Relaxed structures: P63mc AlN(10-10) on Pmn21 Cu2ZnSiS4(110)

4 cells of AlN(10-10) on 1 of Cu2ZnSiS4(110), with [1-210] along [001]; the film is strained by −1.7% and −2.6% in the plane and +1.4% along its normal. The learned potential PET-MAD placed the film on the substrate, for up to three pairs of terminations. DFT then relaxed up to 6 Å on each side of the interface, with the rest of the substrate held and the rest of the film rigid, and the same atoms of each slab alone.

The interface (56 Al, 16 Cu, 56 N, 32 S, 8 Si and 8 Zn atoms), relaxed in r2SCAN+rVV10:
176
Lattice="6.0986 0 0 0 9.6847 0 0 0 50.4" pbc="T T F"
S 3.768 2.814 6.557
S 0.771 5.22 7.066
Zn 5.893 3.181 7.237
Cu 2.88 4.635 7.486
S 3.729 9.221 7.645
S 0.944 1.41 8.056
Si 3.114 1.481 8.104
Cu 5.805 9.257 8.316
Si 0.067 5.767 9.002
S 4.022 5.851 8.954
S 0.847 7.716 9.404
Cu 3.129 7.932 9.388
Cu 6.082 2.218 9.988
S 3.796 2.167 10.061
S 0.742 4.353 10.476
Zn 3.09 4.367 10.493
Zn 0.041 8.439 11.478
S 3.818 8.405 11.491
Cu 3.031 0.831 11.775
S 0.771 0.943 11.815
Cu 6.08 5.018 12.523
S 3.82 5.072 12.629
S 0.954 7.02 13.03
Si 3.094 7.062 12.982
Si 0.045 1.554 13.742
S 4.003 1.596 13.694
S 0.771 3.543 14.094
Cu 3.031 3.598 14.2
S 3.82 7.673 14.908
Cu 6.08 7.785 14.948
S 0.752 0.226 15.256
Zn 3.087 0.194 15.293
Zn 0.037 4.214 16.231
S 3.802 4.182 16.268
Cu 3.031 6.308 16.576
S 0.771 6.42 16.616
Cu 6.08 0.81 17.324
S 3.82 0.864 17.43
S 0.954 2.812 17.83
Si 3.094 2.854 17.782
Si 0.045 7.031 18.542
S 4.003 7.073 18.494
S 0.771 9.02 18.895
Cu 3.031 9.075 19.001
S 3.826 3.42 19.721
Cu 6.084 3.62 19.721
Zn 3.081 5.608 20.034
S 0.751 5.739 20.065
Zn 0.044 9.64 21.056
S 3.801 9.643 21.109
S 0.77 2.182 21.317
Cu 3.052 2.131 21.499
S 3.829 6.167 22.143
Cu 6.08 6.455 22.099
Si 3.147 8.123 22.47
S 1.013 8.389 22.811
Si 0.16 3.099 23.15
S 4.073 2.844 23.466
S 0.936 4.962 23.508
S 4.124 8.529 24.327
S 0.998 1.947 24.711
Cu 3.04 4.593 24.65
Zn 3.409 1.012 24.804
Cu 0.453 9.389 24.803
N 3.443 5.007 26.566
Al 3.478 8.141 26.635
N 3.45 0.32 26.688
Al 0.466 3.291 26.656
N 0.416 5.09 26.693
N 0.415 0.035 26.753
Al 3.469 3.224 26.83
Al 0.42 7.914 26.803
Al 5.017 0.752 27.548
N 5.045 2.62 27.53
Al 1.949 5.577 27.497
Al 4.968 5.569 27.468
N 4.925 7.445 27.547
N 2.02 7.45 27.537
Al 1.908 0.75 27.58
N 1.929 2.62 27.607
N 1.954 5.066 29.348
N 4.974 5.055 29.329
N 1.943 0.197 29.37
N 4.991 0.209 29.352
Al 1.941 3.203 29.392
Al 5.009 3.192 29.362
Al 1.959 8.013 29.364
Al 4.98 8.018 29.36
Al 0.417 0.748 30.283
Al 3.469 0.757 30.279
N 0.42 2.627 30.29
N 3.478 2.631 30.28
Al 0.411 5.594 30.255
Al 3.47 5.597 30.275
N 0.417 7.472 30.266
N 3.471 7.472 30.292
N 0.419 0.21 32.072
N 3.468 0.21 32.072
Al 0.419 3.179 32.08
Al 3.468 3.179 32.08
N 0.419 5.053 32.072
N 3.468 5.053 32.072
Al 0.419 8.021 32.08
Al 3.468 8.021 32.08
Al 1.943 0.758 33.001
Al 4.992 0.758 33.001
N 1.944 2.632 33.009
N 4.993 2.632 33.009
Al 1.943 5.6 33.001
Al 4.992 5.6 33.001
N 1.944 7.474 33.009
N 4.993 7.474 33.009
N 1.943 0.21 34.796
N 4.993 0.21 34.796
Al 1.944 3.179 34.804
Al 4.993 3.179 34.804
N 1.943 5.053 34.796
N 4.993 5.053 34.796
Al 1.944 8.021 34.804
Al 4.993 8.021 34.804
Al 0.418 0.758 35.724
Al 3.468 0.758 35.724
N 0.419 2.632 35.732
N 3.468 2.632 35.732
Al 0.418 5.6 35.724
Al 3.468 5.6 35.724
N 0.419 7.474 35.732
N 3.468 7.474 35.732
N 0.419 0.21 37.52
N 3.468 0.21 37.52
Al 0.419 3.179 37.527
Al 3.468 3.179 37.527
N 0.419 5.053 37.52
N 3.468 5.053 37.52
Al 0.419 8.021 37.527
Al 3.468 8.021 37.527
Al 1.943 0.758 38.448
Al 4.992 0.758 38.448
Al 1.943 5.6 38.448
Al 4.992 5.6 38.448
N 1.944 2.632 38.456
N 4.993 2.632 38.456
N 1.944 7.474 38.456
N 4.993 7.474 38.456
N 1.943 0.204 40.242
N 4.992 0.204 40.242
N 1.943 5.046 40.242
N 4.992 5.046 40.242
Al 1.943 3.169 40.257
Al 4.993 3.169 40.257
Al 1.943 8.011 40.257
Al 4.993 8.011 40.257
Al 0.418 0.77 41.129
Al 3.467 0.77 41.129
Al 0.418 5.612 41.129
Al 3.467 5.612 41.129
N 0.418 2.633 41.178
N 3.468 2.633 41.178
N 0.418 7.475 41.178
N 3.468 7.475 41.178
N 0.418 0.187 42.963
N 3.467 0.187 42.963
Al 0.418 3.159 43.047
Al 3.467 3.159 43.047
N 0.418 5.03 42.963
N 3.467 5.03 42.963
Al 0.418 8.001 43.047
Al 3.467 8.001 43.047
Al 1.942 0.88 43.661
Al 4.991 0.88 43.661
Al 1.942 5.722 43.661
Al 4.991 5.722 43.661
N 1.942 2.623 43.877
N 4.991 2.623 43.877
N 1.942 7.465 43.877
N 4.991 7.465 43.877

The strained slab of P63mc AlN(10-10) alone (56 Al and 56 N atoms), relaxed in r2SCAN+rVV10:
112
Lattice="6.0986 0 0 0 9.6847 0 0 0 30.24" pbc="T T F"
N 0.42 0.182 6.494
N 3.469 0.182 6.494
N 0.42 5.024 6.494
N 3.469 5.024 6.494
Al 0.42 3.282 6.717
Al 3.469 3.282 6.717
Al 0.42 8.124 6.717
Al 3.469 8.124 6.717
Al 1.944 0.718 7.324
Al 4.994 0.718 7.324
Al 1.944 5.56 7.324
Al 4.994 5.56 7.324
N 1.944 2.588 7.421
N 4.994 2.588 7.421
N 1.944 7.431 7.421
N 4.994 7.431 7.421
N 1.945 0.193 9.197
N 4.994 0.193 9.197
Al 1.945 3.172 9.247
Al 4.994 3.172 9.247
N 1.945 5.035 9.197
N 4.994 5.035 9.197
Al 1.945 8.014 9.247
Al 4.994 8.014 9.247
Al 0.42 0.73 10.118
Al 3.469 0.73 10.118
N 0.42 2.609 10.143
N 3.469 2.609 10.143
Al 0.42 5.572 10.118
Al 3.469 5.572 10.118
N 0.42 7.451 10.143
N 3.469 7.451 10.143
N 0.42 0.193 11.929
N 3.469 0.193 11.929
Al 0.42 3.162 11.936
Al 3.47 3.162 11.936
N 0.42 5.036 11.929
N 3.469 5.036 11.929
Al 0.42 8.004 11.936
Al 3.47 8.004 11.936
Al 1.944 0.741 12.857
Al 4.994 0.741 12.857
N 1.945 2.615 12.865
N 4.994 2.615 12.865
Al 1.944 5.583 12.857
Al 4.994 5.583 12.857
N 1.945 7.457 12.865
N 4.994 7.457 12.865
N 1.945 0.193 14.652
N 4.994 0.193 14.652
Al 1.945 3.162 14.66
Al 4.994 3.162 14.66
N 1.945 5.036 14.652
N 4.994 5.036 14.652
Al 1.945 8.004 14.66
Al 4.994 8.004 14.66
Al 0.42 0.741 15.581
Al 3.469 0.741 15.581
N 0.42 2.615 15.588
N 3.47 2.615 15.588
Al 0.42 5.583 15.581
Al 3.469 5.583 15.581
N 0.42 7.457 15.588
N 3.47 7.457 15.588
N 0.42 0.193 17.376
N 3.469 0.193 17.376
Al 0.42 3.162 17.383
Al 3.47 3.162 17.383
N 0.42 5.036 17.376
N 3.469 5.036 17.376
Al 0.42 8.004 17.383
Al 3.47 8.004 17.383
Al 1.944 0.741 18.304
Al 4.994 0.741 18.304
N 1.945 2.615 18.312
N 4.994 2.615 18.312
Al 1.944 5.583 18.304
Al 4.994 5.583 18.304
N 1.945 7.457 18.312
N 4.994 7.457 18.312
N 1.944 0.187 20.098
N 4.993 0.187 20.098
Al 1.945 3.152 20.113
Al 4.994 3.152 20.113
N 1.944 5.029 20.098
N 4.993 5.029 20.098
Al 1.945 7.995 20.113
Al 4.994 7.995 20.113
Al 0.419 0.753 20.986
Al 3.469 0.753 20.986
N 0.42 2.616 21.034
N 3.469 2.616 21.034
Al 0.419 5.596 20.986
Al 3.469 5.596 20.986
N 0.42 7.458 21.034
N 3.469 7.458 21.034
N 0.419 0.171 22.819
N 3.469 0.171 22.819
N 0.419 5.013 22.819
N 3.469 5.013 22.819
Al 0.419 3.142 22.903
Al 3.468 3.142 22.903
Al 0.419 7.984 22.903
Al 3.468 7.984 22.903
Al 1.943 0.863 23.517
Al 4.993 0.863 23.517
Al 1.943 5.705 23.517
Al 4.993 5.705 23.517
N 1.943 2.606 23.733
N 4.992 2.606 23.733
N 1.943 7.448 23.733
N 4.992 7.448 23.733
